Relaxed structures from a DFT study of these cases:
- a Si dangling bond (backed by three C) near the interface of SiO2 on the polar faces of 4H-SiC (model 2)
- a Si dangling bond (backed by three C) with added H near the interface of SiO2 on the polar faces of 4H-SiC (model 2)

They can include metastable forms and reference structures, such as a clean host or a free molecule. Learned potentials proposed many of the starting structures, and made any amorphous part.

A periodic cell (C91H9O62Si119, charge +1), relaxed in r2SCAN:
281
Lattice="11.0972 0 0 -0.4268 11.089 0 -0.5752 0.4311 25.8088" pbc="T T T"
C 1.584 0.617 0.668
C 9.677 1.317 0.65
C 3.684 2.864 0.689
C 8.814 4.258 0.72
C 5.816 5.066 0.694
C 2.788 5.796 0.711
C 4.959 7.993 0.746
C 7.068 10.174 0.672
C 4.117 10.981 0.683
C 6.682 2.06 0.76
C 0.699 3.558 0.798
C -0.19 6.506 0.763
C 7.951 7.252 0.759
C 1.956 8.735 0.765
C 10.095 9.474 0.767
Si 6.25 0.351 1.344
Si 3.261 1.132 1.325
Si 0.279 1.819 1.327
Si 8.391 2.541 1.33
Si 5.396 3.308 1.305
Si 7.544 5.522 1.327
Si 4.506 6.285 1.328
Si 3.677 9.226 1.296
Si 0.704 9.987 1.327
Si 8.803 10.696 1.284
Si 2.401 4.069 1.362
Si 10.502 4.777 1.384
Si 1.522 7.021 1.365
Si 9.648 7.755 1.357
Si 6.658 8.459 1.356
C 6.243 0.349 3.236
C 3.261 1.109 3.226
C 0.267 1.821 3.226
C 8.385 2.561 3.23
C 5.395 3.324 3.213
C 7.524 5.522 3.231
C 4.525 6.27 3.231
C 9.651 7.752 3.25
C 6.665 8.483 3.248
C 3.68 9.244 3.213
C 0.694 9.982 3.231
C 8.785 10.703 3.202
C 2.403 4.056 3.251
C 10.506 4.786 3.266
C 1.54 7.015 3.255
Si 9.656 1.331 3.848
Si 6.671 2.082 3.846
Si 5.813 5.041 3.85
Si 4.952 8.001 3.846
Si 10.081 9.483 3.844
Si 1.552 0.606 3.859
Si 3.691 2.83 3.858
Si 0.691 3.545 3.851
Si 8.796 4.286 3.862
Si 2.825 5.781 3.86
Si -0.169 6.523 3.861
Si 7.946 7.252 3.86
Si 1.972 8.75 3.851
Si 7.092 10.209 3.854
Si 4.107 10.959 3.852
C 9.661 1.34 5.743
C 6.665 2.089 5.742
C 0.689 3.536 5.748
C 5.809 5.037 5.747
C 7.948 7.251 5.749
C 4.951 7.995 5.741
C 10.085 9.482 5.74
C 7.096 10.22 5.743
C 4.103 10.96 5.746
C 1.551 0.608 5.757
C 3.686 2.825 5.759
C 8.798 4.291 5.755
C 2.816 5.769 5.757
C -0.165 6.516 5.752
C 1.971 8.741 5.751
Si 1.096 5.255 6.301
Si 10.938 0.115 6.385
Si 7.951 0.865 6.365
Si 4.967 1.592 6.387
Si 1.984 2.325 6.388
Si 10.077 3.061 6.384
Si 7.09 3.808 6.388
Si 4.108 4.548 6.388
Si 9.227 6.014 6.372
Si 6.236 6.761 6.367
Si 3.244 7.503 6.364
Si 0.26 8.249 6.378
Si 8.379 8.986 6.362
Si 5.382 9.726 6.362
Si 2.401 10.465 6.387
H 1.6 6.3 7.996
C 8.382 8.991 8.247
C 5.384 9.726 8.25
C 7.963 0.89 8.252
C 4.971 1.594 8.292
C 1.987 2.349 8.295
C 10.109 3.095 8.292
C 7.099 3.814 8.295
C 4.124 4.541 8.302
C 1.105 5.342 8.271
C 9.227 6.011 8.261
C 6.234 6.762 8.258
C 3.228 7.489 8.268
C 0.259 8.244 8.289
C 2.399 10.469 8.289
C -0.585 11.212 8.288
Si 7.958 7.252 8.842
Si 7.106 10.25 8.832
Si 1.544 0.612 8.927
Si 9.664 1.358 8.923
Si 6.68 2.092 8.927
Si 3.699 2.817 8.938
Si 0.712 3.543 8.946
Si 8.803 4.301 8.931
Si 5.835 5.048 8.935
Si 4.944 7.995 8.852
Si 1.968 8.749 8.926
Si 10.075 9.487 8.91
Si 4.116 10.954 8.908
Si 2.962 5.777 9.023
Si -0.237 6.557 8.961
C 7.981 7.237 10.688
C 4.924 7.977 10.704
C 7.109 10.257 10.676
C 1.542 0.621 10.818
C 9.66 1.357 10.821
C 6.685 2.093 10.829
C 3.692 2.833 10.827
C 0.705 3.59 10.822
C 8.803 4.306 10.827
C 5.812 5.05 10.839
C -0.156 6.534 10.839
C 1.981 8.751 10.809
C 10.083 9.478 10.802
C 4.122 10.954 10.796
C 2.835 5.795 10.877
Si 6.672 8.496 11.127
Si 6.271 0.348 11.418
Si 3.264 1.096 11.436
Si 7.525 5.566 11.435
Si 9.629 7.756 11.442
Si 3.709 9.22 11.426
Si 0.698 9.975 11.446
Si 8.785 10.704 11.413
Si 0.26 1.857 11.476
Si 8.389 2.581 11.495
Si 5.403 3.311 11.487
Si 2.413 4.058 11.494
Si 10.501 4.808 11.47
Si 4.556 6.298 11.507
Si 1.552 7.057 11.5
C 6.665 8.481 12.851
C 6.299 0.318 13.325
C 3.271 1.087 13.315
C 7.507 5.598 13.33
C 3.754 9.214 13.328
C 0.703 9.972 13.338
C 8.767 10.667 13.307
C 0.245 1.871 13.396
C 8.401 2.583 13.434
C 5.406 3.29 13.405
C 2.41 4.072 13.384
C 10.496 4.821 13.353
C 1.553 7.088 13.414
C 9.605 7.749 13.367
C 4.55 6.303 13.48
Si 7.046 9.979 13.848
Si 1.544 0.621 13.931
Si 7.776 7.432 13.87
Si 5.204 8.075 13.898
Si 10.074 9.463 13.891
Si 4.164 10.95 13.868
Si 9.648 1.266 14.02
Si 6.702 2.025 14.009
Si 3.676 2.797 13.975
Si 0.679 3.611 14.015
Si 8.78 4.371 13.984
Si 5.844 5.038 13.987
Si -0.182 6.552 13.979
Si 2.049 8.84 14.038
Si 2.8 5.816 14.059
C 6.684 8.511 15.172
H 1.506 0.626 15.397
O 9.979 9.434 15.519
O 4.258 10.893 15.494
O 9.723 0.913 15.645
O 6.764 1.888 15.636
O 3.594 2.679 15.594
O 8.629 4.53 15.62
O 6.022 5.033 15.618
O -0.056 6.42 15.612
O 0.685 3.876 15.655
O 2.498 5.761 15.695
O 2.228 9.237 15.668
Si 1.005 5.368 16.286
H 6.702 8.525 16.257
Si 3.176 10.278 16.532
Si 9.598 10.632 16.514
Si 7.335 4.828 16.563
Si 3.566 2.049 17.076
O 2.923 0.537 17.167
Si 6.593 2.124 17.231
O 8.329 10.211 17.449
O 7.548 6.094 17.518
O -0.24 10.807 17.5
O 7.067 3.618 17.573
O 5.062 1.929 17.652
O 4.032 9.545 17.675
O 0.831 5.481 17.879
O 2.764 3.107 18.002
O 7.5 1.213 18.167
O 5.795 7.725 18.45
Si 7.926 11.093 18.762
O 0.742 1.836 18.87
Si 6.911 6.651 18.892
Si 4.491 8.572 18.86
Si 0.174 0.373 18.972
O 3.285 7.542 19.084
Si 1.925 2.785 19.351
O 9.732 0.454 19.473
Si 0.543 5.411 19.479
O 8.1 7.464 19.594
O 6.335 5.499 19.905
O 10.108 5.776 19.879
O -0.501 8.367 19.928
O 7.06 10.378 19.909
O 1.092 3.997 19.995
O 0.683 10.655 20.019
O 3.775 5.234 20.3
Si 9.505 7.227 20.316
O 4.761 9.33 20.268
O 5.31 0.798 20.361
O 2.929 2.112 20.414
O 1.411 6.446 20.36
Si 2.994 6.642 20.38
Si 5.695 10.555 20.756
Si 5.227 4.837 20.898
Si 0.2 9.436 20.938
Si 4.357 1.857 21.113
O 5.233 3.228 21.078
O 3.497 7.382 21.721
O 1.403 8.859 21.826
O 9.184 7.453 21.896
O 10.145 9.904 21.984
O 6.026 10.612 22.345
O 5.377 5.428 22.407
O 3.991 1.206 22.558
Si 2.706 8.417 22.658
Si 9.353 8.778 22.819
O 3.552 9.718 23.099
O 8.01 9.404 23.42
Si 6.993 10.641 23.637
Si 3.099 11.18 23.622
O 8.131 1.004 23.772
Si 5.501 4.702 23.837
O 1.482 11.055 23.861
O 4.58 3.367 24.034
O 7.014 4.186 23.958
O 2.436 7.635 24.046
O -0.429 1.137 24.082
O 1.885 2.493 24.122
O 2.701 4.934 24.055
O 10.236 8.31 24.096
O 9.364 3.374 24.202
O 0.443 6.015 24.23
O 8.952 6.015 24.209
Si 1.087 1.153 24.613
Si 9.279 1.801 24.588
Si 3.068 3.463 24.645
Si 8.386 4.58 24.683
Si 1.987 6.223 24.679
Si 10.252 6.829 24.74
O 5.22 5.769 25.048
O 6.231 10.376 25.046
O 4.146 0.557 25.052
H 6.101 2.434 25.476
H 0.122 4.011 25.512
H 7.353 7.709 25.471
H 4.42 8.413 25.46
H 1.347 9.152 25.479
H 9.546 9.864 25.484

A periodic cell (C91H9O62Si119, charge +1), relaxed in r2SCAN:
281
Lattice="11.0972 0 0 -0.4268 11.089 0 -0.5752 0.4311 25.8088" pbc="T T T"
C 1.586 0.618 0.671
C 9.681 1.318 0.654
C 3.686 2.863 0.691
C 8.818 4.257 0.723
C 5.82 5.065 0.694
C 2.791 5.795 0.711
C 4.962 7.992 0.745
C 7.07 10.174 0.672
C 4.12 10.981 0.684
C 6.685 2.059 0.762
C 0.701 3.559 0.801
C -0.187 6.504 0.764
C 7.957 7.25 0.76
C 1.958 8.735 0.764
C 10.097 9.473 0.768
Si 6.252 0.35 1.345
Si 3.263 1.132 1.328
Si 0.282 1.821 1.334
Si 8.394 2.54 1.333
Si 5.399 3.307 1.306
Si 7.548 5.52 1.328
Si 4.509 6.284 1.326
Si 3.68 9.225 1.293
Si 0.706 9.988 1.326
Si 8.806 10.697 1.285
Si 2.403 4.068 1.365
Si 10.506 4.777 1.39
Si 1.524 7.019 1.365
Si 9.653 7.753 1.36
Si 6.663 8.458 1.352
C 6.245 0.348 3.238
C 3.263 1.109 3.229
C 0.271 1.827 3.235
C 8.388 2.561 3.233
C 5.397 3.322 3.214
C 7.528 5.521 3.232
C 4.528 6.268 3.228
C 6.673 8.482 3.244
C 3.683 9.244 3.211
C 0.695 9.986 3.229
C 8.788 10.704 3.203
C 2.405 4.054 3.253
C 10.51 4.787 3.271
C 1.544 7.014 3.253
C 9.659 7.75 3.253
Si 6.674 2.082 3.847
Si 5.816 5.038 3.848
Si 4.961 8 3.835
Si 1.971 8.752 3.84
Si 10.083 9.483 3.843
Si 1.553 0.609 3.861
Si 9.659 1.332 3.851
Si 3.693 2.83 3.862
Si 0.695 3.554 3.874
Si 8.801 4.286 3.866
Si 2.826 5.777 3.856
Si -0.161 6.519 3.873
Si 7.954 7.249 3.858
Si 7.096 10.208 3.853
Si 4.108 10.958 3.852
C 9.663 1.342 5.745
C 6.666 2.087 5.743
C 5.814 5.033 5.745
C 2.825 5.765 5.748
C 7.957 7.248 5.748
C 4.96 7.992 5.731
C 1.969 8.743 5.74
C 10.087 9.484 5.74
C 7.099 10.218 5.743
C 1.55 0.611 5.76
C 3.687 2.825 5.762
C 0.697 3.56 5.77
C 8.801 4.289 5.757
C -0.153 6.516 5.762
C 4.103 10.958 5.752
Si 3.243 7.488 6.294
Si 10.936 0.115 6.386
Si 7.953 0.864 6.365
Si 4.966 1.593 6.388
Si 1.979 2.333 6.398
Si 10.085 3.064 6.393
Si 7.094 3.805 6.389
Si 4.111 4.55 6.39
Si 1.122 5.286 6.396
Si 9.24 6.009 6.375
Si 6.248 6.753 6.354
Si 0.259 8.246 6.37
Si 8.382 8.983 6.359
Si 5.388 9.722 6.355
Si 2.394 10.467 6.38
C 6.274 6.732 8.249
C 3.252 7.525 8.206
H 3.459 8.619 8.223
C 8.375 8.982 8.246
C 7.955 0.88 8.253
C 4.962 1.597 8.293
C 1.979 2.339 8.301
C 10.092 3.073 8.297
C 7.093 3.808 8.296
C 4.104 4.578 8.301
C 1.139 5.305 8.306
C 9.257 5.997 8.262
C 0.227 8.239 8.279
C 5.382 9.708 8.254
C 2.385 10.457 8.297
C -0.592 11.206 8.291
Si 7.996 7.233 8.843
Si 7.107 10.247 8.834
Si 1.532 0.623 8.931
Si 9.656 1.354 8.925
Si 6.676 2.088 8.927
Si 3.683 2.833 8.935
Si 0.699 3.567 8.939
Si 8.804 4.292 8.929
Si 5.821 5.033 8.935
Si -0.163 6.51 8.934
Si 5.057 7.953 8.879
Si 10.055 9.486 8.912
Si 4.112 10.96 8.917
Si 2.822 5.775 8.972
Si 1.832 8.788 8.97
C 7.983 7.228 10.688
C 4.923 7.964 10.703
C 7.105 10.25 10.677
C 1.535 0.616 10.822
C 9.654 1.348 10.826
C 6.679 2.087 10.83
C 3.685 2.833 10.825
C 0.695 3.573 10.833
C 8.799 4.3 10.828
C 5.808 5.042 10.837
C -0.154 6.526 10.833
C 1.968 8.742 10.817
C 10.076 9.472 10.805
C 4.117 10.951 10.797
C 2.827 5.805 10.855
Si 6.682 8.489 11.131
Si 6.269 0.344 11.42
Si 3.255 1.098 11.436
Si 7.522 5.556 11.434
Si 9.634 7.742 11.438
Si 3.705 9.217 11.419
Si 8.78 10.7 11.418
Si 0.253 1.855 11.483
Si 8.385 2.575 11.496
Si 5.396 3.306 11.486
Si 2.401 4.061 11.484
Si 10.501 4.8 11.469
Si 4.541 6.28 11.498
Si 1.542 7.038 11.507
Si 0.683 9.979 11.458
C 6.66 8.474 12.852
C 6.294 0.311 13.324
C 3.265 1.082 13.314
C 7.501 5.591 13.329
C 3.748 9.207 13.32
C 0.696 9.967 13.344
C 8.76 10.66 13.311
C 0.238 1.863 13.403
C 8.396 2.577 13.436
C 5.401 3.285 13.404
C 2.405 4.07 13.379
C 10.49 4.817 13.355
C 1.548 7.083 13.418
C 9.601 7.742 13.367
C 4.544 6.296 13.474
Si 1.538 0.617 13.936
Si 7.772 7.423 13.869
Si 5.197 8.065 13.893
Si 10.066 9.454 13.895
Si 7.04 9.973 13.85
Si 4.158 10.945 13.864
Si 9.642 1.26 14.024
Si 6.697 2.02 14.009
Si 3.67 2.795 13.972
Si 0.674 3.607 14.015
Si 8.775 4.366 13.984
Si 5.838 5.032 13.984
Si -0.188 6.544 13.982
Si 2.044 8.831 14.038
Si 2.795 5.809 14.059
C 6.674 8.503 15.171
H 1.506 0.616 15.401
O 9.972 9.426 15.522
O 4.254 10.884 15.49
O 9.713 0.906 15.649
O 6.758 1.881 15.636
O 3.587 2.674 15.592
O 8.622 4.526 15.62
O 6.015 5.029 15.616
O -0.06 6.415 15.615
O 0.683 3.871 15.655
O 2.496 5.756 15.696
O 2.228 9.229 15.667
Si 1.003 5.363 16.288
H 6.69 8.517 16.256
Si 3.174 10.271 16.531
Si 9.591 10.625 16.517
Si 7.327 4.824 16.562
Si 3.561 2.044 17.074
O 2.92 0.531 17.165
Si 6.588 2.119 17.231
O 7.54 6.091 17.516
O 8.324 10.203 17.453
O -0.245 10.804 17.502
O 7.06 3.614 17.571
O 5.056 1.924 17.651
O 4.03 9.542 17.675
O 0.83 5.477 17.88
O 2.757 3.1 18
O 7.495 1.208 18.167
O 5.793 7.725 18.454
Si 7.92 11.089 18.763
O 0.735 1.833 18.874
Si 6.909 6.648 18.892
Si 4.488 8.57 18.863
Si 0.169 0.369 18.974
O 3.283 7.541 19.086
Si 1.921 2.781 19.352
O 9.727 0.45 19.475
Si 0.543 5.408 19.48
O 8.101 7.46 19.591
O 6.334 5.496 19.906
O 10.107 5.772 19.881
O -0.502 8.363 19.93
O 7.055 10.374 19.91
O 1.092 3.994 19.997
O 0.68 10.652 20.02
O 3.774 5.232 20.301
Si 9.504 7.223 20.317
O 4.756 9.33 20.271
O 5.308 0.796 20.362
O 2.927 2.109 20.413
O 1.409 6.443 20.362
Si 2.992 6.64 20.382
Si 5.691 10.554 20.759
Si 5.226 4.835 20.899
Si 0.198 9.433 20.939
Si 4.355 1.855 21.113
O 5.23 3.227 21.078
O 3.496 7.38 21.723
O 1.402 8.858 21.828
O 9.18 7.45 21.896
O 10.142 9.901 21.984
O 6.025 10.614 22.347
O 5.379 5.425 22.408
O 3.989 1.206 22.559
Si 2.706 8.416 22.659
Si 9.351 8.776 22.82
O 3.551 9.718 23.099
O 8.008 9.402 23.42
Si 6.994 10.642 23.639
Si 3.099 11.179 23.624
O 8.133 1.002 23.775
Si 5.504 4.7 23.838
O 1.483 11.054 23.866
O 4.582 3.366 24.036
O 7.017 4.184 23.96
O 2.438 7.634 24.047
O -0.427 1.135 24.085
O 1.887 2.492 24.124
O 2.703 4.933 24.056
O 10.234 8.308 24.096
O 9.367 3.373 24.204
O 0.445 6.015 24.23
O 8.954 6.013 24.21
Si 1.089 1.154 24.616
Si 9.282 1.8 24.592
Si 3.07 3.462 24.648
Si 8.389 4.578 24.686
Si 1.989 6.222 24.68
Si 10.254 6.827 24.741
O 5.223 5.769 25.048
O 6.231 10.377 25.047
O 4.148 0.558 25.052
H 6.104 2.433 25.478
H 0.122 4.011 25.515
H 7.362 7.706 25.472
H 4.423 8.412 25.459
H 1.348 9.152 25.479
H 9.548 9.861 25.485

A periodic cell (C91H9O62Si119, charge -1), relaxed in r2SCAN:
281
Lattice="11.0972 0 0 -0.4268 11.089 0 -0.5752 0.4311 25.8088" pbc="T T T"
C 1.589 0.625 0.672
C 9.682 1.321 0.657
C 3.69 2.869 0.692
C 8.816 4.262 0.721
C 5.821 5.072 0.701
C 2.793 5.802 0.715
C 4.965 7.999 0.742
C 7.073 10.179 0.685
C 4.123 10.987 0.69
C 6.686 2.066 0.765
C 0.704 3.563 0.793
C -0.187 6.511 0.765
C 7.953 7.258 0.761
C 1.96 8.742 0.764
C 10.097 9.481 0.761
Si 3.267 1.137 1.34
Si 0.285 1.83 1.348
Si 8.395 2.545 1.345
Si 5.402 3.315 1.321
Si 7.549 5.529 1.342
Si 4.514 6.294 1.34
Si 3.683 9.229 1.304
Si 0.705 9.993 1.336
Si 8.81 10.7 1.304
Si 6.255 0.356 1.359
Si 2.402 4.073 1.376
Si 10.509 4.779 1.395
Si 1.526 7.028 1.381
Si 9.649 7.763 1.366
Si 6.66 8.463 1.373
C 6.249 0.354 3.242
C 3.266 1.113 3.23
C 0.273 1.837 3.238
C 8.39 2.565 3.236
C 5.399 3.328 3.219
C 2.406 4.058 3.249
C 7.531 5.527 3.236
C 4.535 6.277 3.225
C 9.652 7.761 3.244
C 3.689 9.251 3.205
C 0.694 9.995 3.224
C 8.793 10.707 3.212
C 10.51 4.787 3.261
C 1.544 7.021 3.257
C 6.666 8.487 3.255
Si 1.553 0.615 3.875
Si 9.665 1.337 3.866
Si 6.677 2.087 3.86
Si 3.692 2.836 3.874
Si 0.7 3.569 3.901
Si 8.806 4.291 3.878
Si 5.818 5.049 3.863
Si 2.836 5.78 3.871
Si -0.174 6.523 3.872
Si 7.952 7.259 3.876
Si 4.949 8.004 3.875
Si 1.977 8.768 3.852
Si 10.091 9.482 3.874
Si 7.099 10.211 3.871
Si 4.112 10.961 3.864
C 6.671 2.092 5.748
C 2.871 5.742 5.718
C -0.218 6.507 5.715
C 1.986 8.805 5.706
C 1.552 0.63 5.763
C 9.671 1.347 5.753
C 3.693 2.821 5.764
C 0.707 3.597 5.783
C 8.8 4.286 5.761
C 5.825 5.037 5.751
C 7.939 7.256 5.756
C 4.925 7.993 5.755
C 10.11 9.469 5.757
C 7.101 10.22 5.752
C 4.115 10.969 5.75
Si 7.96 0.866 6.37
Si 4.97 1.594 6.391
Si 1.972 2.357 6.4
Si 10.106 3.079 6.396
Si 7.099 3.812 6.393
Si 4.119 4.549 6.386
Si 1.149 5.408 6.429
Si 9.225 6.016 6.369
Si 6.221 6.774 6.37
Si 3.139 7.48 6.402
Si 0.345 8.172 6.412
Si 8.401 8.986 6.365
Si 5.378 9.712 6.365
Si 2.404 10.483 6.38
Si 10.518 11.192 6.388
H 1.532 7.014 6.981
C 7.959 0.883 8.258
C 4.971 1.6 8.296
C 1.981 2.337 8.306
C 10.091 3.073 8.303
C 7.097 3.819 8.3
C 4.11 4.556 8.299
C 1.124 5.275 8.338
C 9.253 6.01 8.263
C 6.244 6.763 8.264
C 3.251 7.509 8.289
C 0.255 8.262 8.318
C 8.383 8.989 8.254
C 5.387 9.728 8.257
C 2.401 10.473 8.289
C -0.586 11.21 8.296
Si 7.976 7.242 8.836
Si 7.105 10.245 8.829
Si 1.546 0.613 8.92
Si 9.661 1.355 8.919
Si 6.679 2.096 8.921
Si 3.688 2.834 8.925
Si 0.699 3.563 8.941
Si 8.81 4.303 8.921
Si 5.812 5.052 8.922
Si 2.829 5.792 8.943
Si -0.15 6.525 8.933
Si 4.942 7.989 8.854
Si 1.974 8.742 8.919
Si 10.078 9.483 8.913
Si 4.115 10.955 8.9
C 7.984 7.234 10.69
C 4.931 7.978 10.714
C 7.11 10.253 10.681
C 1.541 0.616 10.824
C 9.658 1.35 10.829
C 6.684 2.093 10.831
C 3.689 2.834 10.826
C 0.696 3.567 10.845
C 8.803 4.305 10.83
C 5.81 5.048 10.838
C -0.151 6.529 10.843
C 1.984 8.751 10.817
C 10.08 9.478 10.816
C 4.122 10.954 10.798
C 2.83 5.795 10.86
Si 6.675 8.49 11.126
Si 6.271 0.346 11.409
Si 3.261 1.098 11.425
Si 7.524 5.563 11.425
Si 9.638 7.747 11.43
Si 3.709 9.217 11.418
Si 0.7 9.97 11.443
Si 8.784 10.701 11.414
Si 0.26 1.852 11.477
Si 8.391 2.581 11.486
Si 5.398 3.313 11.474
Si 2.405 4.066 11.478
Si 10.509 4.804 11.463
Si 4.539 6.292 11.479
Si 1.557 7.046 11.489
C 6.671 8.481 12.853
C 6.299 0.316 13.325
C 3.27 1.086 13.314
C 7.506 5.595 13.33
C 3.756 9.214 13.332
C 0.704 9.968 13.345
C 8.766 10.665 13.318
C 0.243 1.862 13.409
C 8.401 2.582 13.437
C 5.405 3.289 13.404
C 2.41 4.071 13.385
C 10.497 4.819 13.359
C 1.556 7.086 13.419
C 9.607 7.746 13.37
C 4.55 6.302 13.476
Si 7.047 9.978 13.847
Si 1.545 0.617 13.929
Si 7.779 7.429 13.866
Si 5.204 8.07 13.888
Si 10.075 9.458 13.887
Si 4.163 10.951 13.858
Si 9.647 1.265 14.019
Si 6.701 2.025 13.998
Si 3.674 2.798 13.963
Si 0.68 3.607 14.009
Si 8.782 4.371 13.976
Si 5.84 5.039 13.974
Si -0.18 6.55 13.974
Si 2.051 8.833 14.032
Si 2.803 5.814 14.05
C 6.681 8.507 15.172
H 1.519 0.618 15.396
O 9.982 9.432 15.523
O 4.255 10.905 15.492
O 6.762 1.889 15.634
O 3.597 2.674 15.592
O 8.629 4.526 15.621
O 6.016 5.027 15.615
O -0.055 6.419 15.615
O 9.716 0.915 15.656
O 0.688 3.872 15.658
O 2.505 5.758 15.697
O 2.234 9.23 15.676
Si 1.01 5.367 16.273
H 6.696 8.521 16.257
Si 7.33 4.824 16.55
Si 3.179 10.278 16.522
Si 9.596 10.631 16.508
Si 3.57 2.043 17.066
O 2.929 0.532 17.181
Si 6.592 2.126 17.221
O 7.541 6.088 17.515
O 8.333 10.208 17.458
O -0.245 10.804 17.507
O 7.067 3.619 17.573
O 5.063 1.932 17.657
O 4.046 9.554 17.672
O 0.84 5.482 17.874
O 2.768 3.101 18
O 7.496 1.216 18.167
O 5.79 7.719 18.466
Si 7.924 11.099 18.759
O 0.741 1.835 18.878
Si 6.913 6.645 18.888
Si 4.493 8.583 18.859
Si 0.17 0.373 18.972
O 3.278 7.563 19.085
Si 1.93 2.783 19.346
O 9.728 0.465 19.476
Si 0.552 5.412 19.468
O 8.108 7.461 19.582
O 6.347 5.497 19.914
O 10.116 5.774 19.874
O -0.497 8.364 19.927
O 7.063 10.386 19.913
O 1.1 3.998 19.991
O 0.675 10.656 20.026
O 3.786 5.252 20.291
Si 9.509 7.223 20.311
O 4.765 9.341 20.268
O 5.316 0.808 20.364
O 2.93 2.113 20.414
O 1.415 6.445 20.357
Si 2.996 6.655 20.378
Si 5.699 10.565 20.763
Si 5.23 4.845 20.903
Si 0.195 9.435 20.942
Si 4.358 1.861 21.117
O 5.229 3.236 21.075
O 3.498 7.395 21.717
O 1.398 8.855 21.828
O 9.18 7.446 21.887
O 10.133 9.896 21.98
O 6.029 10.624 22.349
O 5.375 5.434 22.41
O 3.994 1.207 22.557
Si 2.705 8.421 22.665
Si 9.346 8.768 22.821
O 3.546 9.729 23.088
O 7.995 9.391 23.402
Si 6.999 10.645 23.646
Si 3.097 11.188 23.63
O 8.153 0.998 23.765
Si 5.506 4.706 23.845
O 7.022 4.196 23.944
O 1.481 11.066 23.858
O 4.58 3.373 24.025
O 2.446 7.634 24.044
O -0.419 1.151 24.082
O 1.898 2.496 24.12
O 2.703 4.939 24.057
O 10.233 8.306 24.089
O 9.359 3.373 24.2
O 0.451 6.029 24.225
O 8.963 6.011 24.204
Si 1.093 1.164 24.628
Si 9.287 1.804 24.605
Si 3.074 3.47 24.659
Si 8.388 4.582 24.694
Si 1.992 6.226 24.695
Si 10.256 6.829 24.753
O 5.226 5.771 25.049
O 4.151 0.557 25.051
O 6.242 10.386 25.05
H 6.106 2.438 25.482
H 0.127 4.009 25.507
H 7.348 7.713 25.474
H 4.432 8.419 25.457
H 1.348 9.158 25.48
H 9.543 9.879 25.479
